Relaxed structures: amorphous Ge18Ga13Se52.4Te16.6

A learned potential made each cell by melting and quenching, and set its density. DFT then relaxed only the atoms.

A cell of the glass (Ga10Ge14Se41Te13), relaxed in r2SCAN-D3:
78
Lattice="13.4085 0 0 0 13.4085 0 0 0 13.4085" pbc="T T T"
Ge 9.897 12.161 0.157
Se 0.207 13.074 0.373
Te 6.916 6.654 0.509
Se 10.107 4.083 0.562
Ge 4.888 3.662 0.681
Se 6.914 2.555 0.936
Te 2.586 2.527 1.103
Se 7.834 11.093 1.071
Ge 11.443 2.292 1.24
Se 12.275 9.427 1.461
Ge 8.895 8.133 1.625
Se 9.873 0.634 2.021
Se 0.566 5.909 2.061
Te 4.945 5.783 2.275
Ga 12.271 7.392 2.844
Te 2.646 8.938 2.934
Se 10.087 6.335 3.129
Te 5.221 9.795 3.131
Se 12.752 2.426 3.198
Se 3.22 2.24 3.592
Se 3.399 13.268 3.551
Ga 11.62 0.402 3.749
Se 13.195 11.866 3.678
Te 1.801 5.151 4.171
Se 9.779 10.429 4.252
Ga 6.064 4.844 4.521
Se 7.605 3.024 4.596
Se 2.929 7.377 4.906
Se 12.819 8.128 5.078
Ge 11.987 10.308 5.142
Ge 1.708 12.717 5.098
Se 7.077 6.893 5.436
Ge 9.745 7.314 5.411
Ga 4.864 10.765 5.504
Se 6.64 12.636 5.663
Se 10.379 0.595 5.821
Ga 9.022 11.931 5.943
Se 4.235 4.205 6.066
Se 0.761 1.096 6.283
Se 2.665 11.068 6.437
Te 10.48 4.742 6.561
Ge 8.094 3.575 6.858
Ga 12.279 13.296 7.233
Se 12.399 10.916 7.335
Ge 6.913 5.661 7.517
Se 5.681 9.516 7.553
Se 4.607 5.634 7.938
Ge 6.714 11.706 7.89
Se 1.197 5.423 8.185
Se 8.997 11.292 8.238
Te 8.275 1.735 8.655
Ge 10.275 6.001 8.835
Se 11.676 7.861 8.904
Te 1.684 3.073 9.081
Se 5.204 12.772 9.286
Se 11.984 0.47 9.524
Te 7.977 6.92 9.469
Ga 4.674 10.452 9.705
Ga 13.102 6.185 9.833
Te 2.361 9.319 9.96
Se 0.802 13.166 9.973
Se 6.487 2.917 10.304
Se 11.379 4.385 10.297
Se 11.8 10.484 11.135
Se 6.231 9.69 11.385
Te 2.02 3.816 11.688
Te 4.642 4.816 11.738
Se 8.433 13.202 11.66
Ge 0.334 11.726 11.81
Ga 6.616 1.414 12.226
Se 0.03 6.751 12.257
Se 2.061 10.196 12.329
Ga 11.241 5.501 12.47
Ge 6.671 11.699 12.505
Se 9.847 7.548 12.575
Ge 11.972 8.7 12.68
Se 4.878 13.183 12.748
Se 12.669 1.573 12.751

A cell of the glass (Ga10Ge14Se41Te13), relaxed in r2SCAN-D3:
78
Lattice="13.4085 0 0 0 13.4085 0 0 0 13.4085" pbc="T T T"
Se 11.061 2.645 0.061
Ge 6.428 5.852 0.191
Ge 12.945 10.974 0.208
Ge 10.685 12.175 0.156
Se 7.303 8.109 0.55
Ge 12.254 4.675 0.581
Se 0.222 8.793 0.716
Te 2.404 3.975 0.9
Ga 3.435 10.865 1.326
Te 1.341 12.649 1.282
Te 3.846 1.677 1.404
Se 7.883 1.382 1.552
Se 11.104 6.415 1.637
Se 5.463 12.045 1.739
Se 9.494 10.992 1.9
Ge 10.007 2.405 2.14
Se 0.294 4.027 2.348
Se 5.639 5.014 2.277
Se 2.971 9.118 2.934
Ge 7.117 3.313 3.003
Ga 8.741 12.89 3.097
Se 9.242 4.201 3.471
Se 10.922 0.723 3.643
Ge 3.998 1.924 4.028
Ge 5.263 11.975 4.086
Se 12.447 8.543 4.428
Se 2.535 3.67 4.528
Se 10.237 7.746 4.51
Se 6.356 8.067 4.499
Ge 4.568 9.65 4.582
Se 6.134 2.484 4.94
Se 7.35 12.53 4.995
Se 3.43 13.211 4.974
Te 12.183 4.344 5.495
Te 1.895 7.34 5.594
Ga 10.977 2.067 5.824
Se 7.718 8.982 6.22
Ge 10.598 6.241 6.369
Te 10.152 11.224 6.406
Se 3.587 9.111 6.745
Ga 12.091 9.431 6.659
Se 8.943 1.647 6.917
Ga 2.964 3.988 6.851
Se 8.444 5.522 7.008
Se 12.849 1.113 7.222
Se 5.012 5.093 7.521
Se 1.462 5.829 7.5
Se 0.293 10.86 7.741
Ge 11.904 12.367 7.825
Se 4.972 1.34 7.981
Se 2.669 1.865 7.959
Se 11.661 7.502 8.025
Te 6.19 10.056 7.992
Ge 9.117 3.584 8.236
Ge 5.481 3.382 9.057
Te 3.543 11.755 9.422
Ga 12.215 1.707 9.629
Te 11.208 4.09 9.674
Te 5.827 7.894 9.81
Se 10.786 13.18 9.814
Se 7.595 3.318 10.009
Se 1.176 8.027 10.208
Ga 2.394 9.912 10.874
Te 3.866 3.469 11.133
Te 9.981 10.64 11.297
Se 0.371 11.373 11.281
Se 0.504 1.934 11.352
Se 10.538 7.938 11.49
Se 3.814 13.171 11.539
Se 7.539 11.326 11.759
Te 4.317 6.034 11.984
Ga 6.299 9.277 11.951
Se 0.04 5.35 12.086
Ga 13.081 7.724 12.058
Ge 1.48 13.339 12.077
Se 3.916 9.482 12.781
Se 8.352 4.748 12.937
Ga 9.451 6.84 13.387

A cell of the glass (Ga10Ge14Se41Te13), relaxed in r2SCAN-D3:
78
Lattice="13.4085 0 0 0 13.4085 0 0 0 13.4085" pbc="T T T"
Se 10.209 1.203 0.245
Ge 12.563 0.865 0.268
Te 4.89 5.557 0.36
Se 2.753 12.691 0.624
Ge 12.44 5.871 0.976
Ga 4.037 10.712 0.965
Se 9.989 10.929 1.41
Se 12.004 8.003 1.837
Se 2.896 8.789 1.784
Ge 10.516 13.131 2.082
Se 12.88 0.052 2.424
Se 5.864 11.51 2.503
Se 12.422 4.048 2.559
Se 10.093 4.078 3.006
Te 4.764 5.211 3.083
Te 2.18 4.317 3.234
Te 6.838 2.016 3.571
Ge 10.028 10.713 3.779
Se 4.39 1.431 3.988
Ge 3.024 9.228 4.077
Ga 12.39 8.04 4.157
Ge 4.589 12.519 4.32
Se 9.503 13.026 4.254
Se 8.595 8.969 4.414
Ga 6.53 10.035 4.41
Se 2.453 11.545 4.561
Se 12.117 10.339 4.753
Se 7.463 5.743 4.974
Ga 9.788 5.198 5.1
Se 1.269 8.011 5.249
Se 4.948 8.463 5.177
Ga 1.769 5.59 5.463
Se 12.358 0.508 5.694
Ga 7.211 3.482 5.753
Se 11.469 6.686 5.9
Se 6.417 12.09 5.886
Te 1.118 1.79 6.024
Te 13.279 4.219 6.623
Se 9.503 3.382 6.895
Se 3.8 5.684 6.879
Ge 3.674 3.139 7.412
Te 9.473 11.902 7.537
Se 6.082 2.807 7.733
Ga 11.802 13.116 7.948
Te 10.217 9.311 8.064
Ga 5.711 11.331 8.115
Ge 2.036 12.516 8.063
Se 3.472 10.413 8.243
Te 13.326 11.094 8.472
Te 8.394 4.815 8.78
Se 6.521 9.184 8.845
Te 0.621 7.131 9.042
Se 10.77 5.924 9.141
Ge 2.855 5.828 9.16
Se 11.824 1.672 9.323
Se 5.94 13.17 9.592
Se 2.926 3.591 9.785
Ge 8.584 9.394 10.062
Ga 4.322 9.284 10.285
Se 2.381 0.06 10.395
Se 4.344 6.888 10.635
Ga 0.122 1.044 10.738
Ge 10.45 6.698 11.343
Se 8.904 11.359 11.36
Te 7.124 2.45 11.539
Se 8.225 7.487 11.473
Ge 0.475 7.771 11.53
Ge 6.687 12.151 11.574
Se 11.726 8.663 11.791
Se 2.128 9.591 11.905
Ge 1.608 11.933 12.139
Se 12.673 12.364 12.064
Se 5.499 10.143 12.378
Se 0.562 2.406 12.684
Se 10.785 4.976 12.903
Se 1.096 6.063 13.073
Se 6.628 0.438 13.198
Te 7.412 4.41 13.345

A cell of the glass (Ga10Ge14Se41Te13), relaxed in r2SCAN-D3:
78
Lattice="13.4085 0 0 0 13.4085 0 0 0 13.4085" pbc="T T T"
Te 12.631 0.251 0.167
Ge 1.929 4.527 0.39
Se 0.804 6.636 0.414
Ge 6.182 12.451 0.41
Se 11.362 4.106 0.496
Se 4.231 4.953 0.718
Te 7.883 0.972 0.897
Se 4.14 13.347 1.218
Ge 12.632 2.407 1.556
Ge 12.274 5.995 1.622
Se 6.23 10.451 1.695
Te 10.479 7.833 1.795
Se 1.465 3.017 2.1
Te 0.717 12.603 2.22
Se 6.432 6.922 2.591
Ge 4.229 6.093 2.789
Se 10.145 11.708 3.007
Ge 4.818 11.912 2.984
Se 2.796 8.027 3.145
Ge 8.537 13.36 3.214
Se 11.598 2.048 3.661
Ga 11.996 13.093 3.652
Se 12.724 5.546 3.925
Se 13.033 9.615 3.977
Ga 0.651 7.453 4.324
Se 4.658 1.841 4.438
Se 3.133 11.478 4.533
Se 6.771 12.252 4.535
Se 8.805 8.821 4.609
Se 8.677 1.852 4.689
Se 3.923 5.032 4.852
Ge 7.019 7.339 4.864
Ga 3.651 7.334 5.442
Ge 6.58 1.103 5.507
Se 1.203 1.34 5.586
Ga 3.436 0.227 5.688
Se 7.851 5.424 6.003
Se 11.527 12.441 6.116
Se 5.474 8.554 6.192
Ge 12.616 10.255 6.162
Se 1.567 7.612 6.642
Ga 9.172 8.744 6.957
Se 1.332 11.089 7.179
Ga 0.15 13.168 7.175
Te 12.568 4.535 7.355
Se 11.565 8.702 7.528
Ge 0.996 2.588 7.644
Se 7.978 10.726 7.658
Se 6.467 1.234 7.843
Se 8.398 6.666 7.935
Se 2.986 3.881 8.103
Te 4.236 13.351 8.13
Te 9.677 1.884 8.345
Ga 1.361 5.839 8.296
Se 0.277 0.999 9.192
Se 3.734 9.424 9.27
Se 9.226 11.309 9.524
Te 11.217 3.798 9.654
Ga 1.622 10.634 9.674
Se 4.899 5.829 10.247
Te 12.625 9.976 10.259
Se 1.058 6.681 10.428
Ge 3.657 3.893 10.544
Ga 3.262 7.547 10.787
Te 10.117 7.628 10.892
Te 9.034 1.482 11.045
Se 5.186 2.22 11.209
Te 7.36 3.603 11.348
Se 2.367 12.224 11.287
Ge 8.035 10.417 11.352
Ga 4.003 10.523 11.481
Se 6.104 11.938 11.462
Te 7.438 7.918 11.621
Se 1.725 3.276 11.747
Se 3.983 8.585 12.824
Se 13.002 9.98 12.84
Ge 10.823 9.072 12.984
Se 9.425 11.047 13.137

A cell of the glass (Ga10Ge14Se41Te13), relaxed in r2SCAN-D3:
78
Lattice="13.4085 0 0 0 13.4085 0 0 0 13.4085" pbc="T T T"
Te 10.016 12.748 0.099
Se 1.733 5.556 0.403
Se 9.275 3.031 0.625
Ge 12.119 7.456 0.596
Se 2.738 1.674 0.841
Se 10.581 9.249 0.818
Se 12.684 2.96 1.033
Se 4.579 4.694 2.018
Ge 0.3 4.847 2.171
Ge 0.944 1.784 2.356
Se 12.24 6.554 2.802
Se 5.911 8.464 2.867
Se 0.372 12.998 2.998
Se 7.201 13.103 3.019
Te 8.587 5.283 3.141
Ga 11.425 12.932 3.076
Se 3.57 11.78 3.215
Ge 4.547 6.635 3.397
Se 2.417 7.816 3.502
Te 10.001 10.994 3.767
Se 7.677 3.099 4.02
Se 1.079 3.546 4.016
Ge 5.402 3.732 4.021
Ga 4.132 9.606 3.972
Se 10.488 1.432 4.133
Ge 5.254 13.052 4.212
Se 4.016 1.799 4.697
Ge 8.775 13.075 5.022
Se 4.933 5.549 5.485
Se 0.071 9.622 5.496
Te 8.275 6.651 5.558
Te 10.714 7.885 5.855
Ga 1.887 8.169 5.927
Ge 12.245 1.174 6.08
Te 12.172 5.558 6.327
Se 4.048 9.26 6.444
Se 5.775 12.579 6.535
Se 1.858 12.893 6.758
Se 11.42 12.176 6.937
Ga 4.963 1.505 6.994
Ga 0.28 11.234 7.223
Ge 1.065 6.288 7.307
Ga 3.676 11.517 7.324
Se 2.067 4.101 7.417
Se 10.829 2.257 7.84
Te 6.749 3.171 7.752
Te 6.795 6.888 8.558
Ge 10.71 0.136 8.79
Se 3.465 1.499 8.832
Se 6.786 9.33 9.085
Te 9.363 6.096 9.227
Se 0.626 9.889 9.388
Se 8.504 13.059 9.413
Se 4.285 11.654 9.634
Ge 2.008 4.53 9.733
Se 0.961 6.636 9.695
Ge 5.14 2.855 9.804
Se 8.687 3.993 10.384
Se 10.132 9.788 10.38
Se 12.411 13.267 10.406
Se 4.175 4.855 10.687
Se 0.812 2.814 10.807
Ge 2.659 10.452 10.761
Ga 12.26 10.9 10.805
Ga 8.809 11.676 11.334
Ge 6.121 9.234 11.377
Se 3.833 8.543 11.665
Te 6.205 1.681 11.921
Te 10.553 1.665 12.21
Ga 9.678 8.156 12.217
Se 11.093 6.201 12.31
Se 6.727 11.245 12.436
Se 7.373 7.51 12.477
Se 1.934 11.891 12.502
Te 7.383 4.09 12.722
Ga 1.418 3.286 13.016
Te 13.092 10.806 13.313
Se 0.783 8.447 13.362

A cell of the glass (Ga10Ge14Se41Te13), relaxed in r2SCAN-D3:
78
Lattice="13.4085 0 0 0 13.4085 0 0 0 13.4085" pbc="T T T"
Se 10.497 2.543 0.02
Te 3.696 5.848 0.182
Se 8.133 9.477 0.206
Se 0.244 0.964 0.596
Se 11.739 6.264 0.805
Te 1.798 7.787 0.777
Ga 7.237 5.205 0.882
Ga 3.802 13.191 1.014
Ge 0.638 12.109 1.155
Se 9.774 12.802 1.353
Ge 10.655 4.272 1.548
Se 6.1 12.709 1.719
Ge 9.413 10.532 1.838
Ga 6.074 1.829 1.929
Se 3.555 2.063 1.896
Se 5.441 6.456 1.898
Se 11.493 9.443 1.964
Se 2.639 11.679 2.33
Se 8.698 4.799 2.736
Ge 12.472 6.066 3.043
Ge 12.55 11.324 3.007
Se 12.167 3.735 3.31
Te 1.375 7.17 3.459
Te 10.66 13.013 3.781
Se 6.997 2.532 3.987
Ge 2.772 1.476 4.145
Se 8.485 10.415 4.106
Se 0.478 0.964 4.189
Te 8.102 7.915 4.255
Se 11.062 7.312 4.655
Te 0.528 10.435 5.046
Se 4.215 13.316 5.182
Se 3.404 3.452 5.34
Ge 5.313 2.014 5.564
Ge 0.479 12.843 6.08
Se 6.658 8.115 6.297
Ga 11.235 6.002 6.694
Se 11.607 13.069 6.826
Ge 5.359 5.928 6.885
Te 8.14 0.541 6.994
Te 11.793 3.384 7.042
Se 10.32 9.441 7.252
Se 3.739 7.665 7.419
Te 0.181 6.853 7.521
Se 6.35 2.246 7.666
Se 7.164 11.787 7.736
Te 1.964 0.552 7.969
Se 9.339 6.042 8.198
Ge 11.523 11.134 8.305
Ge 0.136 4.509 8.757
Se 0.342 10.588 8.849
Te 2.634 3.714 9.312
Ga 10.418 4.063 9.297
Ga 9.761 8.255 9.28
Te 6.01 5.239 9.449
Se 3.644 10.56 9.64
Ge 3.603 8.232 9.733
Ga 13.245 8.414 9.714
Te 13.347 0.698 9.823
Ge 8.185 11.354 9.854
Se 8.794 2.533 10.05
Se 7.606 9.086 10.019
Se 10.407 12.057 10.197
Se 12.293 4.524 10.734
Se 1.702 7.402 10.897
Se 5.379 7.106 11.004
Se 11.324 8.197 11.025
Se 7.156 12.737 11.528
Se 2.172 3.468 11.756
Ga 1.417 1.125 11.931
Ga 2.98 11.02 11.91
Se 3.6 13.396 12.019
Ga 8.705 3.508 12.194
Se 8.481 5.874 12.388
Se 0.668 10.742 12.603
Se 4.644 9.813 13.216
Ge 6.527 11.204 13.189
Se 6.419 3.07 13.315
